Relaxed point defects in IrSbS (P213)

Each is one defect in a periodic cell, named by the atoms that it adds and removes. Nearby atoms may have rearranged, and its site needn't be the most stable one. Unless it was free, the lattice is the bulk crystal's, which may come from another functional.

Ir in place of one S atom (Ir17S15Sb16, charge -3), loosely relaxed in r2SCAN+rVV10:
48
Lattice="6.0529 -6.0529 -6.0529 6.0529 6.0529 -6.0529 6.0529 -6.0529 6.0529" pbc="T T T"
Sb 9.833 -2.277 -8.408
S 11.356 0.692 -8.394
Sb 8.344 -5.27 -6.806
S 12.784 -2.349 -6.762
Sb 8.328 0.739 -6.817
Ir 12.015 -0.081 -6.166
Ir 9.066 -2.883 -6.076
Ir 15.057 -2.978 -5.962
Ir 8.964 3.095 -5.968
S 9.79 -0.713 -5.385
Sb 5.324 -3.789 -5.299
Sb 11.281 -3.832 -5.255
Sb 6.831 -6.791 -3.796
Sb 12.831 -6.827 -3.789
Ir 8.281 -3.811 -3.839
Sb 6.802 -0.815 -3.786
Sb 12.818 -0.767 -3.801
S 14.407 -3.742 -3.73
S 8.352 2.302 -3.733
Ir 9.196 -6.042 -3.073
Ir 15.19 -5.982 -3.14
Ir 9.144 0.065 -3.106
Ir 12.187 -3.108 -2.959
Ir 6.129 2.953 -2.98
Ir 6.007 -3.129 -2.913
Sb 9.746 -2.379 -2.393
Sb 9.813 -8.381 -2.257
S 11.392 -5.381 -2.305
Sb 3.71 -2.238 -2.256
S 5.333 0.698 -2.338
S 11.379 0.684 -2.336
Sb 8.324 -5.306 -0.786
Sb 8.332 0.727 -0.752
S 12.789 -8.372 -0.748
S 6.725 -2.328 -0.717
S 12.79 -2.318 -0.725
Ir 12.023 -6.154 -0.091
Ir 5.977 -0.109 -0.101
Ir 12.041 -0.07 -0.103
Ir 9.001 -2.971 0.06
S 9.764 -6.782 0.696
Sb 5.284 -3.786 0.727
Sb 11.356 -3.788 0.725
S 3.723 -0.745 0.692
S 9.788 -0.739 0.683
S 8.368 -3.728 2.293
Ir 9.092 -5.964 2.927
Ir 6.097 -3.137 3.092

Ir in place of one S atom (Ir17S15Sb16, charge +2, atomic moments summing to 1 μB), loosely relaxed in r2SCAN+rVV10:
48
Lattice="6.0529 -6.0529 -6.0529 6.0529 6.0529 -6.0529 6.0529 -6.0529 6.0529" pbc="T T T"
Sb 12.842 -0.749 -9.842
Sb 9.842 -2.266 -8.377
S 11.361 0.713 -8.36
Sb 14.38 -5.301 -6.8
S 12.811 -2.32 -6.763
Sb 8.333 0.747 -6.802
S 6.768 3.724 -6.753
Ir 12.026 -0.09 -6.153
Ir 8.982 -2.945 -5.988
Ir 15.054 -2.95 -5.975
Ir 9 3.101 -5.959
S 9.799 -0.709 -5.384
Sb 11.37 -3.787 -5.312
Sb 5.326 2.258 -5.311
Sb 12.855 -6.808 -3.787
Sb 6.797 -0.75 -3.784
Sb 12.854 -0.75 -3.782
S 14.44 -3.727 -3.742
Ir 8.418 -3.641 -3.702
S 8.363 2.318 -3.742
Ir 15.215 -5.958 -3.119
Ir 9.159 -5.918 -3.134
Ir 9.148 0.098 -3.11
Ir 12.208 -3.121 -2.952
Ir 6.137 2.94 -2.955
Ir 6.13 -3.167 -2.938
Sb 9.819 -8.343 -2.285
S 11.42 -5.371 -2.315
Sb 3.738 -2.259 -2.269
S 5.353 0.711 -2.331
Sb 9.89 -2.228 -2.234
Sb 2.28 0.724 -0.766
S 12.803 -8.371 -0.735
Sb 8.334 -5.301 -0.733
S 6.739 -2.321 -0.694
Ir 12.033 -6.159 -0.096
Ir 5.97 -0.092 -0.092
Ir 12.033 -0.094 -0.099
Ir 9.017 -2.952 0.115
Sb 11.361 -9.845 0.711
S 9.786 -6.772 0.691
Sb 5.308 -3.784 0.745
S 3.734 -0.723 0.698
S 9.788 -0.711 0.696
S 8.385 -3.741 2.32
Ir 9.156 -5.961 2.93
Ir 6.127 -3.111 3.101
S 5.344 -5.342 3.718

Ir in place of one S atom (Ir17S15Sb16, charge +4, atomic moments summing to 0.9 μB), loosely relaxed in r2SCAN+rVV10:
48
Lattice="6.0529 -6.0529 -6.0529 6.0529 6.0529 -6.0529 6.0529 -6.0529 6.0529" pbc="T T T"
Sb 12.821 -0.77 -9.801
Sb 9.807 -2.264 -8.387
S 11.38 0.709 -8.346
S 12.812 -2.323 -6.766
Sb 8.317 0.758 -6.834
Ir 12.033 -0.103 -6.157
Ir 15.039 -2.939 -5.967
Ir 8.977 3.098 -5.957
Ir 9.034 -2.841 -5.9
S 9.83 -0.677 -5.431
Sb 11.401 -3.778 -5.323
Ir 8.005 -4.117 -4.106
Sb 12.856 -6.831 -3.795
Sb 12.838 -0.766 -3.773
Sb 6.771 -0.732 -3.779
S 8.344 2.29 -3.756
S 14.406 -3.732 -3.734
Ir 9.145 0.042 -3.157
Ir 9.237 -5.95 -3.104
Ir 15.209 -5.965 -3.142
Ir 12.132 -3.144 -2.956
Ir 6.146 -3.084 -2.861
Ir 6.13 2.913 -2.933
Sb 9.655 -2.443 -2.445
Sb 9.819 -8.4 -2.294
S 11.422 -5.416 -2.29
Sb 3.705 -2.279 -2.272
S 5.342 0.726 -2.325
S 11.386 0.668 -2.326
Sb 2.306 0.724 -0.755
Sb 8.337 0.729 -0.772
S 12.793 -8.333 -0.73
Sb 8.337 -5.321 -0.721
S 6.681 -2.286 -0.678
S 12.784 -2.313 -0.703
Ir 12.022 -6.145 -0.09
Ir 5.965 -0.09 -0.099
Ir 12.047 -0.066 -0.072
Ir 8.968 -2.956 0.041
Sb 11.35 -9.804 0.717
S 9.775 -6.779 0.701
Sb 11.339 -3.771 0.727
S 3.759 -0.744 0.683
S 9.785 -0.719 0.668
Sb 5.29 -3.798 0.756
S 8.371 -3.732 2.305
Ir 9.166 -5.959 2.933
Ir 6.14 -3.143 3.108

Ir in place of one S atom (Ir17S15Sb16, charge -2, atomic moments summing to 0.8 μB), loosely relaxed in r2SCAN+rVV10:
48
Lattice="6.0529 -6.0529 -6.0529 6.0529 6.0529 -6.0529 6.0529 -6.0529 6.0529" pbc="T T T"
Sb 9.833 -2.276 -8.408
S 11.36 0.699 -8.388
Sb 8.334 -5.283 -6.809
S 12.792 -2.342 -6.768
Sb 8.326 0.739 -6.814
Ir 12.013 -0.091 -6.162
Ir 9.046 -2.901 -6.066
Ir 15.054 -2.978 -5.971
Ir 8.976 3.095 -5.97
S 9.781 -0.715 -5.381
Sb 5.313 -3.783 -5.299
Sb 11.314 -3.809 -5.287
Sb 6.817 -6.792 -3.783
Sb 12.833 -6.824 -3.789
Ir 8.285 -3.808 -3.823
Sb 6.799 -0.798 -3.785
Sb 12.819 -0.764 -3.793
S 14.403 -3.744 -3.738
S 8.356 2.296 -3.738
Ir 9.199 -6.044 -3.086
Ir 15.192 -5.979 -3.135
Ir 9.144 0.064 -3.107
Ir 12.176 -3.117 -2.959
Ir 6.13 2.943 -2.981
Ir 6.024 -3.111 -2.91
Sb 9.744 -2.371 -2.378
Sb 9.814 -8.39 -2.269
S 11.399 -5.378 -2.318
Sb 3.703 -2.254 -2.271
S 5.333 0.701 -2.345
S 11.381 0.687 -2.33
Sb 8.323 -5.309 -0.783
Sb 8.323 0.725 -0.754
S 12.794 -8.376 -0.739
S 6.729 -2.327 -0.712
S 12.793 -2.318 -0.718
Ir 12.022 -6.158 -0.096
Ir 5.963 -0.107 -0.099
Ir 12.036 -0.076 -0.091
Ir 9.004 -2.97 0.063
S 9.763 -6.781 0.691
Sb 5.292 -3.79 0.732
Sb 11.359 -3.79 0.72
S 3.715 -0.737 0.691
S 9.78 -0.731 0.682
S 8.365 -3.735 2.294
Ir 9.105 -5.969 2.932
Ir 6.108 -3.134 3.096

Ir in place of one S atom (Ir17S15Sb16, charge -4, atomic moments summing to 0.8 μB), loosely relaxed in r2SCAN+rVV10:
48
Lattice="6.0529 -6.0529 -6.0529 6.0529 6.0529 -6.0529 6.0529 -6.0529 6.0529" pbc="T T T"
Sb 9.846 -2.27 -8.408
S 11.357 0.701 -8.393
Sb 8.337 -5.258 -6.807
S 12.784 -2.35 -6.76
Sb 8.336 0.739 -6.815
Ir 12.023 -0.079 -6.174
Ir 9.08 -2.885 -6.086
Ir 15.06 -2.985 -5.967
Ir 8.959 3.1 -5.964
S 9.805 -0.725 -5.392
Sb 5.328 -3.787 -5.284
Sb 11.265 -3.838 -5.244
Sb 6.844 -6.777 -3.794
Sb 12.835 -6.825 -3.789
Ir 8.242 -3.807 -3.834
Sb 6.842 -0.864 -3.8
Sb 12.815 -0.768 -3.802
S 14.398 -3.736 -3.729
S 8.353 2.296 -3.73
Ir 9.223 -6.05 -3.09
Ir 15.194 -5.979 -3.143
Ir 9.149 0.074 -3.099
Ir 12.174 -3.107 -2.952
Ir 6.14 2.957 -2.98
Ir 5.961 -3.108 -2.887
Sb 9.726 -2.38 -2.401
Sb 9.816 -8.382 -2.257
S 11.403 -5.375 -2.304
Sb 3.687 -2.231 -2.251
S 5.333 0.692 -2.345
S 11.377 0.689 -2.337
S 12.773 -8.37 -0.755
Sb 8.34 -5.311 -0.8
Sb 8.326 0.726 -0.756
S 6.725 -2.325 -0.713
S 12.782 -2.318 -0.721
Ir 12.033 -6.157 -0.094
Ir 5.972 -0.105 -0.098
Ir 12.039 -0.069 -0.099
Ir 9.005 -2.974 0.06
S 9.771 -6.795 0.702
Sb 5.283 -3.788 0.728
Sb 11.36 -3.797 0.732
S 3.719 -0.745 0.685
S 9.788 -0.741 0.683
S 8.374 -3.729 2.292
Ir 9.085 -5.961 2.925
Ir 6.103 -3.135 3.09

Sb in place of one Ir atom (Ir15S16Sb17, charge +2), loosely relaxed in r2SCAN+rVV10:
48
Lattice="6.0529 -6.0529 -6.0529 6.0529 6.0529 -6.0529 6.0529 -6.0529 6.0529" pbc="T T T"
Sb 12.894 -0.81 -9.631
Sb 9.815 -2.275 -8.337
S 6.77 -2.3 -6.763
S 12.801 -2.323 -6.752
Sb 8.35 0.734 -6.788
S 6.821 3.575 -6.808
Ir 12.044 -0.09 -6.145
Ir 9.035 -2.927 -5.962
S 9.797 -0.714 -5.36
S 15.662 -6.8 -5.304
Sb 11.379 -3.779 -5.309
Sb 12.834 -6.792 -3.775
Sb 12.869 -0.781 -3.801
Sb 6.807 -0.742 -3.774
S 8.382 -3.735 -3.734
S 14.425 -3.742 -3.734
S 8.377 2.309 -3.74
Ir 9.174 -5.962 -3.098
Ir 15.211 -5.965 -3.111
Ir 9.16 0.084 -3.131
Ir 12.182 -3.135 -2.951
Ir 6.14 -3.088 -2.93
Ir 6.11 2.912 -2.928
Sb 9.825 -8.332 -2.295
S 11.394 -5.353 -2.322
S 5.352 -5.339 -2.314
Sb 3.77 -2.281 -2.284
Sb 9.814 -2.286 -2.3
S 5.362 0.697 -2.337
Sb 2.491 0.803 -0.815
Sb 8.324 0.769 -0.774
Sb 8.342 -5.293 -0.747
S 6.756 -2.305 -0.711
Ir 12.036 -6.136 -0.081
Ir 5.986 -0.081 -0.096
Sb 12.072 -0.037 -0.054
Ir 8.977 -8.973 0.064
Ir 2.964 -2.953 0.08
Ir 8.988 -2.937 0.069
S 9.776 -6.746 0.68
Sb 5.332 -3.781 0.719
S 3.746 -0.709 0.699
Sb 11.308 -9.63 0.788
Sb 11.346 -3.786 0.754
S 8.374 -3.739 2.309
Ir 9.175 -5.984 2.898
Ir 6.135 -3.111 3.101
S 5.315 -5.299 3.549

Sb in place of one Ir atom (Ir15S16Sb17, charge +4), loosely relaxed in r2SCAN+rVV10:
48
Lattice="6.0529 -6.0529 -6.0529 6.0529 6.0529 -6.0529 6.0529 -6.0529 6.0529" pbc="T T T"
Sb 12.89 -0.819 -9.624
S 11.4 0.703 -8.352
Sb 9.82 -2.28 -8.342
Sb 8.577 -5.239 -6.866
S 6.782 -2.298 -6.766
Sb 8.354 0.72 -6.793
S 6.876 3.533 -6.828
S 12.8 -2.319 -6.748
Ir 12.05 -0.089 -6.141
Ir 9.012 -2.917 -5.967
Ir 15.025 -2.923 -5.997
S 9.814 -0.715 -5.358
S 15.599 -6.775 -5.282
Sb 11.375 -3.773 -5.299
Sb 5.294 2.273 -5.288
Sb 12.814 -6.784 -3.776
Sb 12.87 -0.775 -3.804
Sb 6.812 -0.75 -3.776
S 8.389 -3.735 -3.727
S 14.431 -3.743 -3.744
S 8.377 2.31 -3.746
Ir 9.175 -5.959 -3.106
Ir 15.226 -5.969 -3.127
Ir 9.159 0.087 -3.139
Ir 12.192 -9.158 -2.943
Ir 6.155 -3.115 -2.942
Ir 12.199 -3.122 -2.932
Ir 6.118 2.901 -2.915
Sb 9.823 -8.332 -2.293
S 11.388 -5.346 -2.322
Sb 3.781 -2.292 -2.296
Sb 9.823 -2.273 -2.302
S 5.353 0.685 -2.338
Sb 8.293 0.788 -0.801
Sb 8.349 -5.282 -0.747
S 6.751 -2.298 -0.721
Ir 12.035 -6.142 -0.08
Ir 5.958 -0.078 -0.101
Sb 12.01 -0.115 -0.058
Ir 2.963 -2.929 0.077
Ir 9.013 -2.913 0.079
S 9.771 -6.745 0.693
Sb 5.337 -3.783 0.719
S 3.749 -0.734 0.728
Sb 11.318 -9.589 0.775
S 8.375 -3.737 2.315
Ir 9.17 -5.985 2.908
S 5.309 -5.29 3.544

Sb in place of one Ir atom (Ir15S16Sb17, charge +3, atomic moments summing to 0.8 μB), loosely relaxed in r2SCAN+rVV10:
48
Lattice="6.0529 -6.0529 -6.0529 6.0529 6.0529 -6.0529 6.0529 -6.0529 6.0529" pbc="T T T"
Sb 12.894 -0.811 -9.626
Sb 9.818 -2.274 -8.338
S 6.779 -2.302 -6.764
Sb 8.349 0.723 -6.791
S 6.852 3.55 -6.819
S 12.808 -2.324 -6.745
Ir 12.041 -0.094 -6.148
Ir 9.025 -2.923 -5.964
S 9.802 -0.714 -5.355
S 15.63 -6.789 -5.294
Sb 11.379 -3.781 -5.306
Sb 5.299 2.266 -5.291
Sb 12.822 -6.786 -3.78
Sb 12.869 -0.772 -3.804
Sb 6.808 -0.744 -3.776
S 8.387 -3.731 -3.729
S 14.428 -3.738 -3.741
S 8.378 2.313 -3.742
Ir 9.176 -5.955 -3.102
Ir 15.218 -5.965 -3.123
Ir 9.157 0.088 -3.132
Ir 6.149 -3.1 -2.934
Ir 12.19 -3.123 -2.944
Ir 6.116 2.911 -2.919
Sb 9.825 -8.326 -2.297
S 5.348 -5.343 -2.308
S 11.393 -5.346 -2.323
Sb 3.777 -2.285 -2.291
Sb 9.82 -2.276 -2.3
S 5.356 0.695 -2.34
Sb 2.499 0.808 -0.811
Sb 8.3 0.776 -0.784
Sb 8.344 -5.29 -0.745
S 6.759 -2.306 -0.714
Ir 12.031 -6.144 -0.084
Ir 5.961 -0.088 -0.105
Sb 12.044 -0.076 -0.057
Ir 8.984 -8.98 0.057
Ir 2.965 -2.947 0.075
Ir 9.008 -2.929 0.075
S 9.77 -6.747 0.69
Sb 5.337 -3.784 0.721
S 3.739 -0.725 0.713
Sb 11.319 -9.614 0.784
S 8.376 -3.736 2.313
Ir 9.171 -5.983 2.907
Ir 6.137 -3.108 3.107
S 5.308 -5.292 3.549

Sb in place of one Ir atom (Ir15S16Sb17, charge +1, atomic moments summing to 0.8 μB), loosely relaxed in r2SCAN+rVV10:
48
Lattice="6.0529 -6.0529 -6.0529 6.0529 6.0529 -6.0529 6.0529 -6.0529 6.0529" pbc="T T T"
Sb 12.89 -0.792 -9.669
Sb 9.818 -2.267 -8.33
Sb 8.503 -5.258 -6.845
Sb 14.378 -5.288 -6.815
S 6.771 -2.309 -6.769
S 12.811 -2.321 -6.755
Sb 8.349 0.725 -6.768
S 6.866 3.514 -6.813
Ir 12.054 -0.093 -6.153
Ir 9.039 -2.93 -5.963
S 15.604 -6.806 -5.254
Sb 11.38 -3.773 -5.314
Sb 5.273 -3.619 -5.273
S 9.802 -0.717 -5.348
Sb 5.302 2.266 -5.299
Sb 12.827 -6.772 -3.78
Sb 12.866 -0.765 -3.799
Sb 6.802 -0.744 -3.772
S 8.392 -3.726 -3.724
S 14.427 -3.737 -3.731
S 8.38 2.31 -3.734
Ir 9.174 -5.964 -3.093
Ir 15.177 -5.955 -3.082
Ir 9.15 0.089 -3.127
Ir 12.19 -3.127 -2.958
Ir 6.135 -3.085 -2.934
Ir 6.119 2.924 -2.93
Sb 9.832 -8.326 -2.295
S 5.353 -5.336 -2.322
S 11.395 -5.337 -2.322
Sb 3.774 -2.281 -2.278
Sb 9.833 -2.268 -2.276
S 5.359 0.705 -2.339
Sb 8.351 -5.296 -0.748
S 6.767 -2.3 -0.721
Ir 12.029 -6.145 -0.076
Ir 5.975 -0.074 -0.104
Sb 12.01 -0.103 -0.109
Ir 8.993 -8.977 0.07
Ir 2.986 -2.977 0.089
Ir 8.991 -2.947 0.082
S 9.773 -6.75 0.691
Sb 5.351 -3.779 0.712
S 3.742 -0.716 0.699
S 8.378 -3.733 2.314
Ir 9.171 -5.977 2.916
Ir 6.144 -3.083 3.068
S 5.307 -5.253 3.492

Sb in place of one Ir atom (Ir15S16Sb17, charge +5, atomic moments summing to 0.8 μB), loosely relaxed in r2SCAN+rVV10:
48
Lattice="6.0529 -6.0529 -6.0529 6.0529 6.0529 -6.0529 6.0529 -6.0529 6.0529" pbc="T T T"
Sb 12.898 -0.807 -9.591
Sb 9.818 -2.281 -8.342
S 11.38 0.722 -8.349
S 6.787 -2.302 -6.772
Sb 8.35 0.713 -6.792
S 6.871 3.523 -6.819
S 12.804 -2.323 -6.749
Ir 12.044 -0.096 -6.152
Ir 9.008 -2.926 -5.963
Ir 15.025 -2.924 -5.994
S 9.81 -0.727 -5.357
S 15.604 -6.793 -5.273
Sb 11.377 -3.776 -5.295
Sb 5.264 -3.518 -5.264
Sb 5.291 2.259 -5.287
Sb 12.812 -6.783 -3.776
Sb 12.881 -0.782 -3.818
Sb 6.819 -0.745 -3.773
S 8.385 -3.724 -3.726
S 14.428 -3.742 -3.746
S 8.377 2.312 -3.747
Ir 15.232 -5.965 -3.136
Ir 9.173 -5.948 -3.113
Ir 9.177 0.094 -3.131
Ir 12.188 -9.165 -2.931
Ir 6.156 -3.116 -2.934
Ir 12.2 -3.12 -2.927
Ir 6.119 2.905 -2.929
Sb 9.819 -8.325 -2.292
S 11.389 -5.345 -2.318
Sb 3.778 -2.286 -2.295
Sb 9.822 -2.276 -2.299
S 5.358 0.69 -2.338
Sb 2.554 0.804 -0.813
Sb 8.288 0.789 -0.799
Sb 8.346 -5.281 -0.747
S 6.755 -2.299 -0.721
Ir 12.034 -6.152 -0.08
Ir 5.96 -0.078 -0.102
Sb 11.989 -0.118 -0.09
Ir 2.959 -2.931 0.078
Ir 9.01 -2.91 0.083
S 9.767 -6.746 0.692
Sb 5.338 -3.782 0.711
S 3.755 -0.742 0.733
S 8.373 -3.738 2.316
Ir 9.172 -5.983 2.904
S 5.308 -5.267 3.517

Sb in place of one S atom (Ir16S15Sb17, charge -1), loosely relaxed in r2SCAN+rVV10:
48
Lattice="6.0529 -6.0529 -6.0529 6.0529 6.0529 -6.0529 6.0529 -6.0529 6.0529" pbc="T T T"
Sb 12.838 -0.775 -9.839
Sb 9.823 -2.286 -8.417
S 11.372 0.703 -8.397
S 12.807 -2.324 -6.787
Sb 8.331 0.736 -6.815
Ir 12.022 -0.085 -6.158
Ir 9.02 -2.931 -6.085
Ir 15.041 -2.978 -5.971
Ir 8.978 3.103 -5.98
S 9.767 -0.725 -5.378
Sb 11.354 -3.774 -5.348
Sb 12.824 -6.824 -3.783
Sb 8.322 -3.786 -3.781
Sb 6.762 -0.763 -3.769
Sb 12.82 -0.759 -3.795
S 14.396 -3.76 -3.74
S 8.359 2.284 -3.745
Ir 9.16 -6.094 -3.089
Ir 15.188 -5.987 -3.135
Ir 9.134 0.089 -3.105
Ir 12.185 -3.117 -2.97
Ir 6.122 2.93 -2.984
Ir 6.004 -3.097 -2.94
Sb 9.812 -8.416 -2.272
S 11.383 -5.369 -2.346
Sb 3.681 -2.27 -2.288
S 5.32 0.703 -2.338
S 11.388 0.702 -2.341
Sb 9.864 -2.234 -2.238
Sb 8.35 -5.33 -0.754
Sb 2.273 0.748 -0.78
S 12.802 -8.39 -0.728
S 6.732 -2.335 -0.721
S 12.802 -2.33 -0.715
Sb 8.32 0.729 -0.749
Ir 12.033 -6.158 -0.101
Ir 5.964 -0.101 -0.089
Ir 12.027 -0.092 -0.095
Ir 9.011 -2.959 0.092
Sb 11.333 -9.844 0.735
S 9.774 -6.792 0.697
Sb 5.293 -3.783 0.723
Sb 11.363 -3.799 0.719
S 3.712 -0.729 0.695
S 9.772 -0.719 0.696
S 8.359 -3.753 2.289
Ir 9.109 -5.977 2.924
Ir 6.111 -3.139 3.094

S in place of one Ir atom (Ir15S17Sb16, charge +1), loosely relaxed in r2SCAN+rVV10:
48
Lattice="6.0529 -6.0529 -6.0529 6.0529 6.0529 -6.0529 6.0529 -6.0529 6.0529" pbc="T T T"
Sb 9.798 -2.273 -8.352
S 11.392 0.71 -8.392
Sb 8.49 -5.267 -6.817
S 12.828 -2.331 -6.768
Sb 8.329 0.719 -6.778
S 6.861 3.584 -6.81
Ir 12.056 -0.102 -6.162
Ir 15.056 -2.968 -5.997
Ir 9.025 -2.943 -5.973
Ir 9.035 3.056 -5.977
S 6.182 -5.917 -5.925
S 9.8 -0.727 -5.363
S 15.68 -6.797 -5.263
Sb 11.381 -3.773 -5.314
Sb 5.295 -3.632 -5.274
Sb 12.82 -6.781 -3.791
Sb 6.797 -0.744 -3.771
Sb 12.81 -0.745 -3.763
S 8.371 2.299 -3.753
S 14.413 -3.752 -3.743
S 8.399 -3.717 -3.719
Sb 6.834 -6.816 -3.632
Ir 9.162 -5.967 -3.107
Ir 15.149 -5.963 -3.089
Ir 9.147 0.081 -3.135
Ir 12.185 -3.13 -2.958
Ir 6.11 2.937 -2.973
Ir 6.129 -3.101 -2.943
Sb 9.825 -8.343 -2.316
S 11.387 -5.346 -2.321
Sb 3.754 -2.3 -2.29
Sb 9.844 -2.259 -2.269
S 5.346 0.722 -2.347
S 12.827 -8.387 -0.741
Sb 8.35 -5.301 -0.746
S 6.757 -2.305 -0.729
Sb 8.357 0.712 -0.749
Ir 12.015 -6.153 -0.068
Ir 5.968 -0.07 -0.109
Ir 8.995 -2.951 0.076
S 9.767 -6.764 0.705
Sb 5.34 -3.792 0.71
Sb 11.369 -3.76 0.705
S 3.726 -0.735 0.69
S 8.363 -3.742 2.3
Ir 9.128 -5.986 2.93
Ir 6.138 -3.086 3.046
S 5.314 -5.262 3.571

S in place of one Ir atom (Ir15S17Sb16, charge +3), loosely relaxed in r2SCAN+rVV10:
48
Lattice="6.0529 -6.0529 -6.0529 6.0529 6.0529 -6.0529 6.0529 -6.0529 6.0529" pbc="T T T"
Sb 12.876 -0.775 -9.681
S 11.382 0.708 -8.384
Sb 9.809 -2.288 -8.348
Sb 8.497 -5.264 -6.83
S 6.788 -2.299 -6.786
S 12.824 -2.335 -6.765
Sb 8.334 0.719 -6.772
S 6.867 3.563 -6.816
Ir 12.056 -0.108 -6.17
S 6.156 -5.884 -5.96
Ir 15.05 -2.961 -5.99
Ir 9.011 -2.937 -5.967
Ir 9.031 3.072 -5.961
S 9.802 -0.729 -5.361
S 15.643 -6.811 -5.26
Sb 11.373 -3.778 -5.315
Sb 5.29 -3.603 -5.277
Sb 12.811 -6.784 -3.792
Sb 12.839 -0.779 -3.79
Sb 6.808 -0.735 -3.77
S 14.422 -3.76 -3.735
S 8.399 -3.714 -3.724
S 8.369 2.306 -3.747
Ir 9.154 -5.956 -3.122
Ir 15.195 -5.967 -3.099
Ir 9.177 0.087 -3.124
Ir 12.185 -3.139 -2.953
Ir 6.108 2.933 -2.971
Ir 12.186 -9.166 -2.938
Ir 6.148 -3.1 -2.942
Sb 9.806 -8.332 -2.3
S 11.374 -5.361 -2.316
Sb 3.764 -2.302 -2.285
Sb 9.844 -2.267 -2.266
S 5.348 0.716 -2.341
Sb 8.351 -5.3 -0.749
S 6.753 -2.301 -0.726
Sb 8.343 0.727 -0.743
Ir 12.018 -6.161 -0.075
Ir 5.96 -0.078 -0.111
Ir 8.991 -2.942 0.081
S 9.772 -6.759 0.705
Sb 5.35 -3.796 0.692
Sb 11.37 -3.766 0.71
S 3.723 -0.722 0.699
S 8.367 -3.753 2.311
Ir 9.133 -5.996 2.928
S 5.297 -5.242 3.486

S in place of one Ir atom (Ir15S17Sb16, charge -1), loosely relaxed in r2SCAN+rVV10:
48
Lattice="6.0529 -6.0529 -6.0529 6.0529 6.0529 -6.0529 6.0529 -6.0529 6.0529" pbc="T T T"
Sb 13.015 -0.914 -9.832
S 11.443 0.649 -8.473
Sb 9.792 -2.278 -8.344
Sb 8.447 -5.282 -6.794
S 12.795 -2.333 -6.787
Sb 8.326 0.72 -6.801
S 6.846 3.626 -6.817
Ir 12.031 -0.121 -6.165
Ir 9.014 -2.955 -5.964
Ir 15.035 -2.96 -5.982
Ir 9.013 3.038 -5.975
S 6.125 -5.826 -5.866
S 9.778 -0.737 -5.368
S 15.671 -6.799 -5.282
Sb 11.374 -3.796 -5.316
Sb 12.815 -6.787 -3.797
Sb 12.785 -0.763 -3.776
Sb 6.774 -0.748 -3.768
S 8.35 2.279 -3.755
S 14.402 -3.761 -3.738
S 8.384 -3.739 -3.708
Ir 15.153 -5.977 -3.104
Ir 9.132 0.069 -3.132
Ir 9.175 -5.948 -3.049
Ir 6.127 -3.113 -2.969
Ir 12.163 -3.145 -2.958
Ir 6.071 2.893 -2.921
Sb 9.81 -8.337 -2.302
S 11.414 -5.335 -2.316
Sb 3.76 -2.317 -2.278
Sb 9.834 -2.269 -2.267
S 5.313 0.681 -2.333
S 12.843 -8.334 -0.774
Sb 8.319 -5.314 -0.738
S 6.737 -2.322 -0.735
Sb 8.343 0.719 -0.748
Ir 12.014 -6.127 -0.068
Ir 5.962 -0.091 -0.124
Ir 8.973 -2.964 0.078
Sb 11.344 -9.638 0.738
S 9.746 -6.768 0.722
Sb 5.314 -3.814 0.699
Sb 11.358 -3.749 0.722
S 3.722 -0.749 0.703
S 8.342 -3.749 2.305
Ir 9.099 -6.007 2.945
Ir 6.109 -3.09 3.028
S 5.299 -5.278 3.546

S in place of one Ir atom (Ir15S17Sb16, charge -3), loosely relaxed in r2SCAN+rVV10:
48
Lattice="6.0529 -6.0529 -6.0529 6.0529 6.0529 -6.0529 6.0529 -6.0529 6.0529" pbc="T T T"
Ir 12.201 -3.084 -8.999
Sb 9.84 -2.28 -8.32
Sb 8.163 -5.317 -6.752
Sb 14.338 -5.242 -6.844
S 6.782 -2.28 -6.772
S 12.806 -2.314 -6.773
Sb 8.364 0.713 -6.789
S 6.946 3.548 -6.824
Ir 12.064 -0.08 -6.145
Ir 9.026 -2.957 -5.97
Ir 9.073 3.024 -5.992
Sb 5.382 -3.874 -5.352
Sb 11.353 -3.761 -5.311
S 9.812 -0.707 -5.339
Sb 5.34 2.297 -5.314
Sb 6.87 -6.809 -3.858
Sb 12.816 -6.744 -3.77
S 14.468 -3.724 -3.751
Sb 6.786 -0.759 -3.77
S 8.392 2.337 -3.75
S 8.416 -3.706 -3.712
Ir 9.183 -5.952 -3.066
Ir 15.202 -5.967 -3.111
Ir 3.09 0.096 -3.073
Ir 9.13 0.128 -3.136
Ir 6.139 -3.096 -2.965
Ir 12.22 -3.106 -2.964
S 5.408 -5.367 -2.354
Sb 9.85 -8.299 -2.287
S 11.442 -5.29 -2.313
Sb 3.803 -2.276 -2.293
S 5.325 0.702 -2.325
Sb 9.923 -2.162 -2.156
Sb 8.36 -5.337 -0.744
S 6.77 -2.311 -0.72
S 11.25 -0.684 -0.185
Ir 12.052 -6.121 -0.068
Ir 5.968 -0.045 -0.092
Ir 9.059 -9 0.083
Ir 8.952 -3.002 0.131
S 9.809 -6.779 0.706
Sb 5.365 -3.773 0.72
S 3.73 -0.681 0.68
S 9.458 -0.77 0.77
Sb 6.786 -6.765 2.298
S 8.378 -3.746 2.351
Ir 6.159 -3.044 3.039
S 5.324 -5.196 3.546
